Relaxed structures: Rh(111) on TiO2(101) (rutile structure)

The metal film is strained to fit the substrate, and the learned potential PET-MAD placed it. DFT then relaxed the substrate's upper half and the film's two nearest planes, with the rest of the film rigid.

The substrate's slab alone (64 O and 32 Ti atoms), relaxed in r2SCAN+rVV10:
96
Lattice="-5.4516 4.5833 0 -10.9033 -9.1667 0 0 0 28.2519" pbc="T T F"
O -9.826 -5.907 5.5
O -12.551 -5.552 5.5
O -7.1 -5.551 5.5
O -9.826 -1.323 5.5
O -4.374 -1.323 5.5
O -7.1 -0.968 5.5
O -1.648 -0.968 5.5
O -4.374 3.26 5.5
Ti -11.277 -6.633 6.308
Ti -14.002 -4.825 6.308
Ti -8.551 -4.825 6.308
Ti -11.277 -2.05 6.308
Ti -5.825 -2.05 6.308
Ti -8.551 -0.242 6.308
Ti -3.099 -0.242 6.308
Ti -5.825 2.534 6.308
O -10.203 -8.261 6.947
O -10.203 -3.677 6.947
O -4.751 -3.677 6.947
O -12.928 -3.198 6.947
O -7.477 -3.198 6.947
O -4.751 0.906 6.947
O -7.477 1.386 6.947
O -2.025 1.386 6.947
O -11.411 -5.957 7.987
O -14.137 -5.501 7.987
O -8.685 -5.501 7.987
O -11.411 -1.374 7.987
O -5.959 -1.374 7.987
O -8.685 -0.917 7.987
O -3.234 -0.917 7.987
O -5.959 3.21 7.987
Ti -13.013 -7.032 8.649
Ti -15.739 -4.426 8.648
Ti -10.287 -4.426 8.648
Ti -13.013 -2.449 8.649
Ti -7.561 -2.449 8.649
Ti -10.287 0.157 8.648
Ti -4.836 0.157 8.648
Ti -7.561 2.135 8.649
O -11.8 -8.27 9.462
O -11.8 -3.686 9.462
O -6.348 -3.686 9.462
O -14.526 -3.189 9.462
O -9.074 -3.189 9.462
O -6.348 0.897 9.462
O -9.074 1.395 9.462
O -3.622 1.395 9.462
O -12.991 -5.986 10.417
O -7.539 -5.986 10.417
O -10.265 -5.472 10.417
O -7.539 -1.403 10.417
O -2.087 -1.403 10.417
O -10.265 -0.889 10.417
O -4.813 -0.889 10.417
O -4.813 3.695 10.417
Ti -9.06 -6.717 11.237
Ti -11.786 -4.74 11.237
Ti -6.335 -4.74 11.237
Ti -9.06 -2.134 11.237
Ti -3.609 -2.134 11.237
Ti -6.335 -0.157 11.237
Ti -0.883 -0.157 11.237
Ti -3.609 2.449 11.237
O -10.66 -7.791 11.9
O -13.385 -3.667 11.9
O -7.934 -3.667 11.9
O -10.66 -3.208 11.9
O -5.208 -3.208 11.9
O -7.934 0.917 11.9
O -2.482 0.917 11.9
O -5.208 1.375 11.9
O -14.595 -5.969 12.939
O -9.143 -5.969 12.939
O -11.869 -5.489 12.939
O -9.143 -1.385 12.939
O -3.691 -1.385 12.939
O -11.869 -0.906 12.939
O -6.417 -0.906 12.939
O -6.417 3.677 12.939
Ti -10.793 -7.117 13.58
Ti -13.519 -4.341 13.58
Ti -8.067 -4.341 13.58
Ti -10.793 -2.533 13.58
Ti -5.341 -2.533 13.58
Ti -8.067 0.242 13.58
Ti -2.616 0.242 13.58
Ti -5.341 2.05 13.58
O -12.245 -7.843 14.387
O -14.971 -3.615 14.387
O -9.519 -3.615 14.387
O -12.245 -3.26 14.387
O -6.793 -3.26 14.387
O -9.519 0.968 14.387
O -4.068 0.968 14.387
O -6.793 1.324 14.387

The strained film alone (60 Rh atoms), relaxed in r2SCAN+rVV10:
60
Lattice="-5.4516 4.5833 0 -10.9033 -9.1667 0 0 0 28.2519" pbc="T T F"
Rh -12.263 -7.988 16.875
Rh -10.082 -6.155 16.875
Rh -12.626 -5.238 16.875
Rh -15.17 -4.321 16.875
Rh -7.901 -4.321 16.875
Rh -10.445 -3.405 16.875
Rh -12.99 -2.488 16.875
Rh -5.721 -2.488 16.875
Rh -8.265 -1.571 16.875
Rh -10.809 -0.655 16.875
Rh -3.54 -0.654 16.875
Rh -6.084 0.262 16.875
Rh -8.628 1.179 16.875
Rh -3.904 2.095 16.875
Rh -6.448 3.012 16.875
Rh -10.697 -7.641 18.981
Rh -13.241 -6.724 18.981
Rh -8.516 -5.807 18.981
Rh -11.06 -4.891 18.981
Rh -13.604 -3.974 18.981
Rh -6.335 -3.974 18.981
Rh -8.879 -3.057 18.981
Rh -11.424 -2.141 18.981
Rh -4.155 -2.141 18.981
Rh -6.699 -1.224 18.981
Rh -9.243 -0.307 18.981
Rh -1.974 -0.307 18.981
Rh -4.518 0.609 18.981
Rh -7.062 1.526 18.981
Rh -4.882 3.359 18.981
Rh -9.126 -7.297 21.069
Rh -11.67 -6.38 21.069
Rh -14.214 -5.464 21.069
Rh -6.946 -5.464 21.069
Rh -9.49 -4.547 21.069
Rh -12.034 -3.63 21.069
Rh -4.765 -3.63 21.069
Rh -7.309 -2.714 21.069
Rh -9.853 -1.797 21.069
Rh -2.584 -1.797 21.069
Rh -5.128 -0.88 21.069
Rh -7.672 0.036 21.069
Rh -0.404 0.036 21.069
Rh -2.948 0.953 21.069
Rh -5.492 1.87 21.069
Rh -12.276 -7.908 23.256
Rh -10.095 -6.075 23.256
Rh -12.64 -5.158 23.256
Rh -15.184 -4.242 23.256
Rh -7.915 -4.242 23.256
Rh -10.459 -3.325 23.256
Rh -13.003 -2.408 23.256
Rh -5.734 -2.408 23.256
Rh -8.278 -1.492 23.256
Rh -10.822 -0.575 23.256
Rh -3.553 -0.575 23.256
Rh -6.098 0.342 23.256
Rh -8.642 1.259 23.256
Rh -3.917 2.175 23.256
Rh -6.461 3.092 23.256
